Relaxed structures from a DFT study of interstitial H in amorphous In-Ga-Zn oxide (In:Ga:Zn = 4:1:1)

They can include metastable forms and reference structures, such as a clean host or a free molecule. Learned potentials proposed many of the starting structures, and made any amorphous part.

A periodic cell (Ga12HIn48O102Zn12, charge -1), relaxed in HSE06:
175
Lattice="13.1555 0 0 0 13.1555 0 0 0 13.1555" pbc="T T T"
O 1.19 0.603 0.186
O 4.9 3.407 0.233
In 3.583 7.326 0.165
In 7.169 6.92 0.431
In 8.89 3.74 0.453
O 2.402 5.591 0.736
O 9.658 11.138 0.702
Ga 11.442 1.502 0.809
In 6.006 1.659 0.788
O 2.505 11.48 0.827
O 9.62 1.741 0.931
In 3.048 0.413 1.134
O 12.131 5.294 1.173
In 10.536 6.675 1.172
O 0.774 8.184 1.168
In 0.447 11.959 1.26
O 11.693 12.901 1.254
O 5.392 10.977 1.428
O 7.41 0.194 1.543
In 3.628 4.154 1.635
O 8.871 7.945 1.603
O 7.379 3.075 1.772
In 3.644 9.996 1.939
In 0.698 6.227 1.96
O 9.723 4.728 2.105
O 6.449 5.934 2.067
O 3.818 7.93 2.138
O 2.717 2.362 2.242
O 12.097 2.511 2.206
O 4.786 0.582 2.391
O 12.424 10.684 2.52
Ga 11.639 4.255 2.635
In 10.474 11.519 2.637
In 8.532 1.556 2.841
O 1.32 0.044 2.919
O 11.819 7.297 2.932
In 6.357 12.059 2.892
In 0.059 8.893 3.109
In 0.792 2.202 3.213
O 0.658 4.394 3.171
In 7.766 4.851 3.206
O 8.396 10.952 3.301
In 5.128 6.945 3.388
O 2.066 10.107 3.4
O 3.867 5.073 3.487
O 6.285 8.707 3.462
In 8.334 8.759 3.458
O 9.989 0.308 3.696
O 1.545 7.079 3.812
In 3.811 1.632 3.957
O 7.264 0.393 4.252
O 8.681 6.491 4.296
O 8.312 3.145 4.394
O 11.18 4.676 4.419
O 5.278 11.107 4.412
O 5.343 2.816 4.555
In 2.084 5.117 4.623
In 10.759 6.878 4.644
H 10.878 11.503 4.594
In 1.707 11.927 4.574
O 10.077 8.885 4.673
O 6.24 5.621 4.767
Zn 8.669 12.256 4.782
O 12.724 1.92 4.918
In 11.615 0.195 5.041
O 2.22 2.75 5.011
In 2.445 8.703 4.984
O 3.207 0.125 5.192
Ga 5.834 9.479 5.241
O 4.489 8.065 5.284
O 0.164 8.828 5.388
Zn 9.5 4.123 5.521
Ga 5.09 4.369 5.498
In 6.951 1.954 5.651
O 7.48 8.587 5.719
O 13.103 11.993 5.681
Ga 7.362 6.693 5.85
In 12.452 3.746 5.947
O 2.711 10.615 5.993
O 0.709 5.233 6.133
In 4.55 12.057 6.197
O 3.692 5.254 6.337
In 9.257 9.367 6.508
Zn 12.673 10.229 6.547
O 8.703 11.461 6.531
O 11.383 6.712 6.644
Ga 1.897 2.002 6.685
O 8.389 5.385 6.71
In 0.331 7.154 6.754
O 2.394 7.704 6.813
O 5.779 0.555 6.927
O 5.659 10.439 6.941
O 8.43 1.335 6.976
O 6.003 3.581 6.973
O 10.666 3.683 6.995
Ga 4.201 7.064 6.972
O 11.172 0.343 7.088
O 6.081 6.87 7.304
O 0.455 2.888 7.511
O 1.543 0.426 7.552
O 10.987 9.966 7.598
Zn 10.399 11.811 7.674
Zn 10.082 1.998 7.766
O 3.283 2.636 7.794
Ga 2.438 10.586 7.815
In 7.578 12.786 7.779
Zn 12.974 12.835 7.752
In 10.045 5.842 7.976
O 9.008 8.001 8.118
O 0.661 10.713 8.16
O 3.646 11.989 8.232
In 5.202 2.002 8.379
In 3.134 4.601 8.445
In 7.187 4.574 8.416
O 3.836 6.552 8.817
O 0.496 7.197 8.819
Zn 7.115 7.815 8.782
O 3.377 9.408 8.886
In 5.127 10.616 9.068
O 9.078 4.538 9.219
O 9.125 12.047 9.215
Ga 0.43 3.171 9.299
In 2.501 0.28 9.39
O 6.825 2.718 9.371
O 6.543 12.217 9.449
In 10.437 8.788 9.507
O 11.991 12.341 9.463
O 9.984 1.637 9.697
O 1.497 4.644 9.723
In 2.255 7.877 9.707
O 6.781 9.502 9.66
O 12.085 4.018 9.917
O 6.928 6.123 9.892
O 10.563 6.673 9.905
O 4.284 1.138 10.075
In 12.505 6.071 10.098
Ga 10.441 13.067 10.098
O 0.998 1.679 10.228
O 4.349 4.103 10.188
In 0.098 10.814 10.266
Ga 7.909 10.895 10.283
O 12.165 9.1 10.485
Zn 8.115 2.223 10.642
In 5.012 6.025 10.665
O 1.742 12.044 10.667
Zn 8.966 5.454 10.905
O 9.345 9.855 10.9
Zn 10.936 2.886 10.955
O 1.545 9.241 11.19
O 4.681 11.246 11.181
Zn 5.669 13.054 11.169
O 3.036 6.705 11.338
In 4.03 2.603 11.623
O 9.232 3.464 11.656
In 1.74 5.125 11.856
O 0.188 6.463 11.89
In 2.768 10.781 11.935
O 10.242 12.987 11.877
O 7.116 1.194 12.038
O 7.354 11.55 11.957
Ga 0.766 1.805 12.073
O 2.081 3.146 12.311
O 12.134 2.166 12.372
In 12.984 8.593 12.452
O 5.37 6.492 12.63
O 12.932 10.845 12.606
O 4.422 0.795 12.735
In 5.841 10.257 12.687
O 8.795 5.837 12.818
O 7.24 8.784 12.752
Zn 11.253 11.661 12.797
O 10.995 8.193 13.012
O 3.917 9.326 12.973
In 9.238 9.295 12.951
In 8.506 12.969 12.99

A periodic cell (Ga12HIn48O102Zn12, charge -1), relaxed in r2SCAN:
175
Lattice="13.1555 0 0 0 13.1555 0 0 0 13.1555" pbc="T T T"
O 1.163 0.639 0.216
O 4.985 3.395 0.245
In 3.465 7.385 0.185
In 8.85 3.722 0.487
In 7.105 6.885 0.481
O 9.671 11.075 0.551
O 2.417 5.56 0.66
Ga 11.478 1.478 0.831
In 6.033 1.631 0.853
O 2.505 11.538 0.864
O 9.65 1.72 0.969
O 12.111 5.179 1.089
In 10.531 6.604 1.096
O 0.849 8.178 1.112
In 3.034 0.459 1.208
O 11.65 12.854 1.198
In 0.431 11.968 1.282
O 5.389 10.989 1.425
O 7.483 0.143 1.573
In 3.735 4.239 1.609
O 8.87 7.897 1.563
O 7.391 3.02 1.844
In 0.676 6.185 1.838
In 3.628 10.021 1.951
O 9.715 4.726 2.116
O 6.431 5.861 2.134
O 3.822 7.95 2.171
O 2.809 2.421 2.269
O 12.071 2.445 2.288
O 4.841 0.615 2.501
O 12.368 10.649 2.535
In 10.451 11.413 2.465
Ga 11.633 4.23 2.624
O 11.86 7.207 2.833
O 1.323 0.102 2.893
In 8.648 1.475 2.858
In 6.348 12.069 2.878
O 0.662 4.417 3.135
In 0.045 8.848 3.104
In 0.858 2.264 3.178
O 8.466 10.89 3.217
In 7.79 4.798 3.279
In 5.112 6.935 3.429
O 6.293 8.708 3.449
In 8.359 8.694 3.436
O 2.026 10.15 3.37
O 3.87 5.083 3.496
O 1.526 7.113 3.764
O 10.127 13.152 3.761
In 3.889 1.767 4.032
O 7.386 0.323 4.258
O 8.643 6.516 4.292
O 8.445 3.042 4.364
O 11.192 4.651 4.394
O 5.28 11.141 4.427
O 10.192 8.868 4.515
In 2.038 5.184 4.63
In 10.761 6.778 4.551
In 1.659 11.965 4.551
Zn 8.684 12.088 4.768
O 5.428 2.849 4.868
O 6.223 5.617 4.873
O 12.885 1.978 4.958
In 2.421 8.738 4.955
In 11.699 0.332 5.075
O 2.277 2.861 5.065
O 3.121 0.241 5.208
Ga 5.902 9.53 5.204
O 4.488 8.201 5.321
O 0.176 8.88 5.35
O 12.9 11.841 5.333
In 7.089 1.805 5.709
Ga 5.022 4.45 5.673
O 7.55 8.665 5.689
Zn 9.2 4.024 5.84
Ga 7.29 6.802 5.889
O 2.748 10.689 5.947
In 12.398 3.8 5.951
O 0.637 5.291 6.176
In 4.483 12.143 6.175
O 3.552 5.428 6.252
In 9.508 9.174 6.447
O 8.934 11.217 6.406
Ga 1.814 1.92 6.616
O 11.267 6.966 6.595
Zn 12.735 10.309 6.556
H 8.338 0.47 6.794
O 8.305 5.578 6.811
In 0.254 7.247 6.776
O 5.724 0.63 6.92
O 2.328 7.833 6.852
O 11.041 0.401 7.027
Ga 4.133 7.196 7.025
O 5.917 10.754 6.973
O 10.695 4.003 7.096
O 8.052 2.905 7.155
O 6.011 7.093 7.309
O 1.364 0.299 7.429
O 0.241 2.678 7.513
O 5.316 3.979 7.507
O 11.097 9.941 7.644
Zn 10.47 11.796 7.611
In 7.414 12.292 7.586
Ga 2.46 10.565 7.77
Zn 12.719 0.463 8.002
O 3.067 2.437 7.962
In 10.019 5.995 7.997
O 0.716 10.474 8.147
O 8.997 8.04 8.168
O 3.611 12.024 8.204
Zn 9.705 2.793 8.267
In 5.188 1.969 8.433
In 3.261 4.543 8.395
In 7.144 4.527 8.432
O 3.497 9.371 8.747
O 3.799 6.556 8.81
O 0.362 7.298 8.849
Zn 7.09 7.855 8.805
In 5.08 10.69 9.147
O 9.104 11.903 9.133
O 9.096 4.529 9.235
In 2.456 0.379 9.275
Ga 0.393 3.204 9.261
O 11.943 12.484 9.416
O 1.436 4.697 9.538
In 10.465 8.829 9.52
O 6.536 12.249 9.471
In 2.218 7.932 9.618
O 6.582 2.86 9.673
O 6.709 9.509 9.7
O 9.817 1.652 9.77
O 12.02 3.96 9.949
O 6.943 6.143 9.915
O 10.57 6.698 9.951
Ga 10.292 13.05 10.008
O 4.267 1.105 10.129
In 12.512 6.008 10.129
In 0.112 10.903 10.139
O 0.875 1.659 10.162
Ga 7.88 10.876 10.292
O 4.011 4.281 10.474
O 12.078 9.322 10.597
O 1.718 12.148 10.619
Zn 7.99 2.218 10.743
In 5.007 6.127 10.688
Zn 8.914 5.449 10.922
O 9.275 9.8 10.902
Zn 10.907 2.838 11.057
O 1.536 9.332 11.081
O 4.619 11.278 11.208
Zn 5.654 13.042 11.217
O 3.048 6.882 11.303
In 4.067 2.57 11.674
O 9.189 3.452 11.683
In 1.953 5.098 11.66
O 10.221 12.95 11.805
O 0.317 6.445 11.856
Ga 0.759 1.784 12.036
In 2.682 10.874 11.959
O 7.295 11.533 11.956
O 7.103 1.147 12.113
O 2.066 3.102 12.258
O 12.126 2.139 12.391
In 13.031 8.607 12.399
Zn 11.297 11.624 12.649
O 5.285 6.474 12.715
In 5.793 10.22 12.676
O 13.014 10.867 12.658
O 4.434 0.762 12.817
O 8.758 5.828 12.823
O 7.185 8.737 12.753
In 9.22 9.19 12.905
O 11.032 8.137 12.966
O 3.837 9.381 12.991
In 8.517 12.895 12.977

A periodic cell (Ga12HIn48O102Zn12, charge -1), relaxed in HSE06:
175
Lattice="13.1555 0 0 0 13.1555 0 0 0 13.1555" pbc="T T T"
In 3.58 7.334 0.136
O 1.181 0.633 0.199
O 4.909 3.396 0.276
In 8.861 3.723 0.479
In 7.155 6.889 0.471
O 2.4 5.6 0.648
O 9.674 11.089 0.564
Ga 11.474 1.494 0.837
O 2.477 11.516 0.838
In 6.019 1.665 0.851
O 9.655 1.733 1.004
O 12.152 5.236 1.113
In 10.568 6.629 1.101
In 3.026 0.43 1.209
O 0.767 8.221 1.153
O 11.655 12.873 1.198
In 0.416 11.973 1.268
O 5.322 10.965 1.482
O 7.463 0.145 1.588
In 3.572 4.167 1.595
O 8.912 7.887 1.556
O 7.399 3.02 1.813
In 0.701 6.235 1.876
In 3.549 9.961 1.893
O 9.741 4.726 2.085
O 6.49 5.846 2.098
O 3.826 7.906 2.116
O 2.776 2.355 2.297
O 12.109 2.479 2.256
O 4.837 0.628 2.485
In 10.451 11.443 2.465
Ga 11.642 4.245 2.6
O 12.359 10.679 2.553
O 1.306 0.077 2.893
In 8.628 1.479 2.863
O 11.834 7.239 2.868
In 6.279 12.118 2.875
O 0.758 4.41 3.096
In 0.003 8.872 3.121
In 0.842 2.247 3.217
O 8.518 10.855 3.22
In 7.823 4.799 3.252
In 5.104 6.846 3.349
O 6.341 8.593 3.303
O 3.853 5.051 3.438
In 8.409 8.671 3.409
O 2.036 10.137 3.374
O 10.123 0 3.777
O 1.534 7.115 3.765
In 3.882 1.735 4.053
O 7.371 0.338 4.259
O 8.425 3.051 4.341
O 8.661 6.484 4.302
O 11.24 4.674 4.36
O 5.427 11.109 4.499
In 1.684 11.946 4.546
In 2.062 5.186 4.609
In 10.769 6.771 4.584
O 10.171 8.833 4.576
O 6.216 5.599 4.847
Zn 8.643 12.073 4.754
O 5.403 2.83 4.882
In 2.417 8.735 4.945
O 12.81 2.006 4.95
Ga 5.894 9.396 4.957
O 3.233 0.106 5.11
In 11.702 0.318 5.082
O 2.257 2.783 5.07
O 4.478 8.147 5.197
O 0.183 8.868 5.358
O 12.938 11.86 5.351
O 7.501 8.658 5.618
In 7.063 1.797 5.72
Ga 5.048 4.435 5.693
Zn 9.169 4.025 5.833
In 12.386 3.833 5.946
Ga 7.274 6.788 5.862
O 2.766 10.662 5.963
O 0.659 5.292 6.13
O 3.564 5.406 6.232
In 4.522 12.099 6.224
In 9.422 9.223 6.447
O 8.872 11.241 6.416
O 11.324 6.893 6.608
Zn 12.719 10.301 6.555
Ga 1.779 2.011 6.688
O 8.283 5.587 6.818
In 0.293 7.226 6.765
O 2.369 7.834 6.824
H 8.329 0.485 6.853
O 11.071 0.353 7.033
O 5.7 0.675 6.95
Ga 4.138 7.166 6.985
O 8.061 2.904 7.122
O 10.678 4.003 7.062
O 5.928 10.879 7.168
O 5.993 7.14 7.261
O 1.377 0.369 7.455
O 0.252 2.781 7.525
O 5.341 3.999 7.516
O 11.058 9.947 7.62
Zn 10.396 11.791 7.606
In 7.384 12.352 7.663
Ga 2.455 10.569 7.786
Zn 12.735 0.32 8.008
O 3.077 2.5 7.968
In 10.005 6.004 7.973
O 8.978 8.06 8.136
O 0.702 10.53 8.142
O 3.576 12.037 8.231
Zn 9.705 2.79 8.25
In 7.172 4.499 8.432
In 3.276 4.561 8.422
In 5.165 2 8.458
O 3.816 6.561 8.796
O 0.437 7.269 8.828
Zn 7.064 7.88 8.786
O 3.465 9.409 8.817
O 9.12 4.534 9.22
In 5.08 10.724 9.185
O 9.095 11.912 9.159
In 2.444 0.367 9.307
Ga 0.409 3.231 9.286
In 10.444 8.853 9.499
O 11.945 12.464 9.479
O 6.642 2.815 9.626
O 1.478 4.698 9.588
O 6.553 12.285 9.576
In 2.249 7.925 9.65
O 6.693 9.515 9.739
O 9.852 1.657 9.759
O 6.947 6.138 9.864
O 10.57 6.728 9.895
O 12.055 4.009 9.982
Ga 10.291 13.053 10.021
O 4.232 1.135 10.141
In 12.5 6.068 10.106
O 0.902 1.688 10.187
In 0.108 10.872 10.15
Ga 7.86 10.88 10.33
O 4.112 4.228 10.42
O 12.097 9.267 10.551
O 1.707 12.119 10.619
In 5.031 6.08 10.651
Zn 8.006 2.193 10.757
Zn 8.911 5.445 10.908
O 9.275 9.803 10.903
Zn 10.918 2.86 11.043
O 1.531 9.31 11.113
Zn 5.628 13.068 11.241
O 3.072 6.823 11.295
O 4.621 11.285 11.253
In 4.028 2.586 11.69
O 9.193 3.444 11.686
In 1.874 5.132 11.695
O 0.283 6.486 11.838
O 10.177 12.977 11.816
In 2.686 10.853 11.941
O 7.307 11.501 12.019
O 7.096 1.153 12.143
Ga 0.756 1.805 12.055
O 2.05 3.147 12.288
O 12.124 2.147 12.397
In 13.007 8.627 12.413
O 5.37 6.478 12.645
O 12.973 10.872 12.646
In 5.789 10.233 12.73
Zn 11.275 11.667 12.655
O 4.419 0.784 12.829
O 8.776 5.822 12.808
O 7.193 8.767 12.823
In 9.223 9.216 12.909
O 11.017 8.153 12.955
O 3.843 9.352 12.967
In 8.492 12.893 12.999

A periodic cell (Ga12HIn48O102Zn12, charge -1), relaxed in r2SCAN:
175
Lattice="13.1555 0 0 0 13.1555 0 0 0 13.1555" pbc="T T T"
O 1.142 0.542 0.101
O 4.861 3.418 0.235
In 8.755 3.716 0.16
In 3.493 7.288 0.169
In 7.078 6.946 0.519
O 9.591 11.132 0.587
Ga 11.394 1.495 0.665
O 2.332 5.543 0.739
O 2.417 11.419 0.814
In 5.925 1.651 0.9
O 9.57 1.701 0.925
In 10.459 6.572 1.078
In 2.967 0.368 1.181
O 12.114 5.232 1.197
O 0.827 8.189 1.236
In 0.368 11.95 1.196
O 11.628 12.885 1.159
O 5.321 10.97 1.413
O 7.411 0.138 1.597
In 3.626 4.186 1.676
O 8.88 7.91 1.669
O 7.325 2.991 1.868
In 3.585 9.935 1.906
O 9.615 4.643 1.984
O 12.033 2.459 2.149
O 6.436 5.897 2.139
In 0.654 6.194 2.054
O 3.832 7.877 2.145
O 2.756 2.34 2.239
O 4.759 0.524 2.471
Ga 11.419 4.159 2.542
O 12.316 10.661 2.465
In 10.421 11.515 2.469
In 8.584 1.507 2.845
O 1.327 0.03 2.855
O 11.867 7.263 2.923
In 6.296 12.053 2.887
In 0.791 2.229 3.084
O 0.828 4.358 3.179
In 7.735 4.709 3.19
In 0.019 8.921 3.159
O 8.49 10.937 3.312
O 6.283 8.731 3.422
O 2.022 10.066 3.392
O 3.958 5.044 3.546
In 5.148 6.927 3.454
In 8.35 8.787 3.47
O 10.139 0.034 3.815
O 1.598 7.001 3.883
In 3.817 1.644 4.011
O 7.328 0.374 4.267
O 11.259 4.64 4.337
O 8.42 3.068 4.438
O 5.317 11.093 4.448
O 8.847 6.155 4.547
In 1.711 11.896 4.545
O 5.394 2.801 4.615
In 2.167 5.059 4.689
In 10.87 6.877 4.693
O 10.137 8.879 4.658
Zn 8.642 12.216 4.82
O 12.854 1.926 4.859
O 6.335 5.587 4.867
In 2.447 8.649 4.985
In 11.777 0.23 5.096
O 2.284 2.755 5.071
O 3.166 0.121 5.251
O 4.514 8.04 5.293
Ga 5.87 9.433 5.252
O 12.935 11.711 5.286
O 0.154 8.752 5.399
Zn 9.479 4.332 5.461
Ga 5.17 4.348 5.582
O 7.555 8.502 5.613
In 7.003 1.937 5.677
In 12.507 3.751 5.854
Ga 7.462 6.621 6.003
O 2.729 10.579 5.97
In 4.572 12.032 6.215
O 0.81 5.15 6.254
O 3.758 5.228 6.397
In 9.273 9.418 6.483
Zn 12.738 10.226 6.57
O 8.825 11.507 6.557
Ga 1.88 1.88 6.661
O 11.425 6.593 6.72
In 0.367 7.106 6.81
O 5.808 0.53 6.95
O 10.665 3.639 6.875
O 2.439 7.694 6.861
O 8.45 1.357 7.035
O 8.464 5.381 7.05
Ga 4.241 7.067 7.024
O 5.726 10.39 6.952
O 11.252 0.355 7.087
O 6.042 3.55 7.095
O 6.106 6.959 7.345
O 1.388 0.292 7.499
O 0.313 2.696 7.482
O 11.043 9.963 7.593
Zn 10.127 1.955 7.666
O 3.236 2.49 7.845
Ga 2.472 10.472 7.798
Zn 10.579 11.818 7.802
In 7.632 12.788 7.819
In 10.363 5.373 8.142
O 8.811 8.355 8.17
O 0.72 10.327 8.167
O 3.638 11.932 8.208
Zn 12.809 0.567 8.352
In 3.212 4.519 8.445
In 5.226 1.966 8.45
In 7.327 4.425 8.59
Zn 7.062 7.86 8.842
O 3.903 6.491 8.86
O 0.59 7.094 8.859
O 3.468 9.338 8.885
In 5.153 10.589 9.088
Ga 0.333 3.339 9.2
In 2.488 0.245 9.299
O 9.167 12.18 9.252
O 10.738 1.724 9.489
O 6.931 2.55 9.474
O 12.027 4.445 9.509
In 10.337 8.883 9.451
O 6.556 12.177 9.455
O 11.962 12.268 9.493
O 9.201 4.302 9.619
O 1.61 4.52 9.743
In 2.317 7.832 9.712
O 10.336 6.753 9.822
O 7.011 6.096 9.931
O 6.727 9.475 9.882
O 0.752 1.656 10.028
Ga 10.482 0.047 10.139
O 4.247 1.072 10.107
O 4.493 3.996 10.156
In 12.345 6.519 10.235
In 0.082 10.668 10.17
Ga 7.899 10.937 10.323
O 12.14 8.862 10.443
Zn 10.766 3.263 10.632
O 1.669 12.027 10.59
In 5.04 5.962 10.699
Zn 8.901 5.794 10.908
O 9.405 9.992 10.945
Zn 7.565 2.701 11.234
O 1.51 9.21 11.184
O 4.616 11.263 11.175
Zn 5.591 13.018 11.226
O 3.004 6.618 11.345
In 3.97 2.557 11.659
In 1.651 5.067 11.85
Ga 0.68 1.702 11.936
In 2.708 10.8 11.913
O 10.178 13.11 11.89
O 0.138 6.452 12.009
O 7.285 11.563 11.977
O 6.894 1.122 12.142
O 1.986 3.052 12.212
O 10.612 4.355 12.2
O 12.101 2.129 12.257
O 12.837 10.808 12.521
In 13.001 8.608 12.559
Zn 11.166 11.654 12.645
H 11.435 4.375 12.72
O 5.32 6.476 12.664
In 5.785 10.229 12.656
O 4.321 0.77 12.808
O 8.705 6.01 12.799
O 7.21 8.792 12.813
In 9.216 9.236 12.946
O 3.856 9.292 12.936
O 10.99 8.151 13.001
In 8.432 12.989 12.987

A periodic cell (Ga12HIn48O102Zn12, charge -1), relaxed in HSE06:
175
Lattice="13.1555 0 0 0 13.1555 0 0 0 13.1555" pbc="T T T"
O 1.158 0.534 0.089
In 3.593 7.254 0.146
In 8.749 3.718 0.155
O 4.698 3.406 0.359
In 7.129 6.965 0.51
O 9.588 11.154 0.585
Ga 11.388 1.506 0.682
O 2.32 5.618 0.678
O 2.399 11.397 0.796
In 5.881 1.696 0.928
O 9.574 1.723 0.967
In 10.469 6.598 1.059
In 2.967 0.324 1.177
O 12.11 5.266 1.233
O 0.771 8.224 1.25
In 0.358 11.953 1.187
O 11.629 12.897 1.157
O 5.277 10.949 1.442
O 7.394 0.138 1.601
In 3.33 4.14 1.749
O 8.925 7.933 1.677
O 7.307 2.986 1.884
In 3.54 9.894 1.873
O 9.592 4.651 1.963
In 0.661 6.236 2.041
O 12.067 2.498 2.131
O 3.863 7.857 2.115
O 6.524 5.962 2.15
O 2.729 2.205 2.275
O 4.763 0.512 2.467
Ga 11.356 4.157 2.507
O 12.309 10.678 2.474
In 10.426 11.533 2.459
In 8.555 1.503 2.844
In 6.261 12.071 2.878
O 1.283 13.135 2.857
O 1.181 4.334 2.951
O 11.88 7.274 2.953
In 0.786 2.204 3.101
In 7.725 4.695 3.187
In 13.15 8.94 3.166
O 8.54 10.922 3.305
In 5.164 6.907 3.433
O 6.305 8.704 3.443
O 2.031 10.04 3.391
O 3.995 5.029 3.541
In 8.358 8.796 3.465
O 10.161 0.024 3.828
O 1.615 6.994 3.866
In 3.817 1.602 4.031
O 7.341 0.379 4.264
O 11.314 4.628 4.3
O 8.413 3.058 4.435
O 5.438 11.1 4.497
In 1.716 11.865 4.53
O 8.872 6.104 4.559
O 5.373 2.755 4.66
In 2.215 5.075 4.671
In 10.87 6.861 4.692
O 10.119 8.841 4.68
O 12.805 1.95 4.834
Zn 8.642 12.202 4.803
O 6.349 5.557 4.862
In 2.45 8.632 4.979
In 11.795 0.221 5.098
O 2.268 2.71 5.076
O 3.21 0.033 5.199
O 4.512 8.018 5.267
Ga 5.884 9.4 5.26
O 12.958 11.723 5.303
O 0.165 8.744 5.4
Zn 9.479 4.324 5.45
Ga 5.181 4.327 5.586
O 7.568 8.481 5.622
In 7.008 1.917 5.684
In 12.486 3.745 5.869
Ga 7.465 6.603 5.993
O 2.726 10.553 5.967
O 0.782 5.16 6.134
In 4.59 11.995 6.223
O 3.769 5.202 6.402
In 9.269 9.422 6.483
Zn 12.742 10.219 6.572
O 8.803 11.502 6.553
Ga 1.886 1.941 6.712
O 11.446 6.556 6.704
In 0.381 7.086 6.785
O 2.447 7.66 6.834
O 10.655 3.638 6.867
O 5.813 0.508 6.967
Ga 4.246 7.041 6.998
O 5.676 10.33 6.974
O 11.274 0.353 7.085
O 8.432 1.353 7.061
O 6.065 3.537 7.099
O 8.47 5.39 7.062
O 6.104 6.953 7.321
O 1.41 0.352 7.54
O 0.332 2.758 7.49
O 11.034 9.976 7.585
Zn 10.129 1.94 7.66
O 3.278 2.532 7.844
Ga 2.47 10.471 7.792
Zn 10.566 11.827 7.808
In 7.634 12.774 7.827
In 10.367 5.377 8.132
O 8.807 8.4 8.181
O 0.72 10.368 8.168
O 3.637 11.924 8.207
Zn 12.813 0.555 8.389
In 5.239 1.948 8.452
In 3.252 4.522 8.487
In 7.346 4.416 8.581
O 3.92 6.49 8.849
O 0.602 7.118 8.832
Zn 7.058 7.866 8.814
O 3.438 9.347 8.904
In 5.137 10.575 9.097
Ga 0.341 3.356 9.222
In 2.504 0.226 9.321
O 9.162 12.184 9.253
O 6.553 12.151 9.445
O 10.739 1.723 9.486
O 6.9 2.583 9.495
O 12.038 4.466 9.509
In 10.328 8.905 9.453
O 11.95 12.273 9.521
O 9.215 4.314 9.602
O 1.618 4.547 9.731
In 2.322 7.83 9.713
O 10.353 6.768 9.787
O 7.019 6.087 9.899
O 6.695 9.459 9.893
O 0.751 1.678 10.044
Ga 10.462 0.056 10.146
O 4.228 1.103 10.116
O 4.469 4.016 10.229
In 12.353 6.555 10.199
In 0.081 10.674 10.166
Ga 7.862 10.921 10.336
O 12.129 8.884 10.423
Zn 10.758 3.284 10.609
O 1.673 12.013 10.588
In 5.067 5.971 10.678
Zn 8.907 5.808 10.887
O 9.369 9.98 10.945
O 1.493 9.21 11.181
O 4.606 11.256 11.19
Zn 7.512 2.717 11.265
O 3.044 6.637 11.324
Zn 5.551 13.029 11.255
In 3.936 2.579 11.714
In 1.663 5.114 11.822
In 2.701 10.777 11.903
O 10.126 13.128 11.889
Ga 0.674 1.718 11.954
O 0.139 6.481 11.964
O 7.255 11.573 11.981
O 6.856 1.135 12.18
O 1.948 3.096 12.215
O 10.609 4.325 12.217
O 12.096 2.109 12.273
O 12.817 10.821 12.516
O 5.402 6.498 12.616
In 12.995 8.626 12.554
Zn 11.155 11.696 12.646
H 11.438 4.341 12.716
In 5.771 10.242 12.687
O 4.3 0.777 12.812
O 8.752 6.064 12.777
O 7.219 8.842 12.885
O 3.855 9.275 12.924
O 10.993 8.179 12.995
In 9.225 9.262 12.957
In 8.393 12.995 12.99
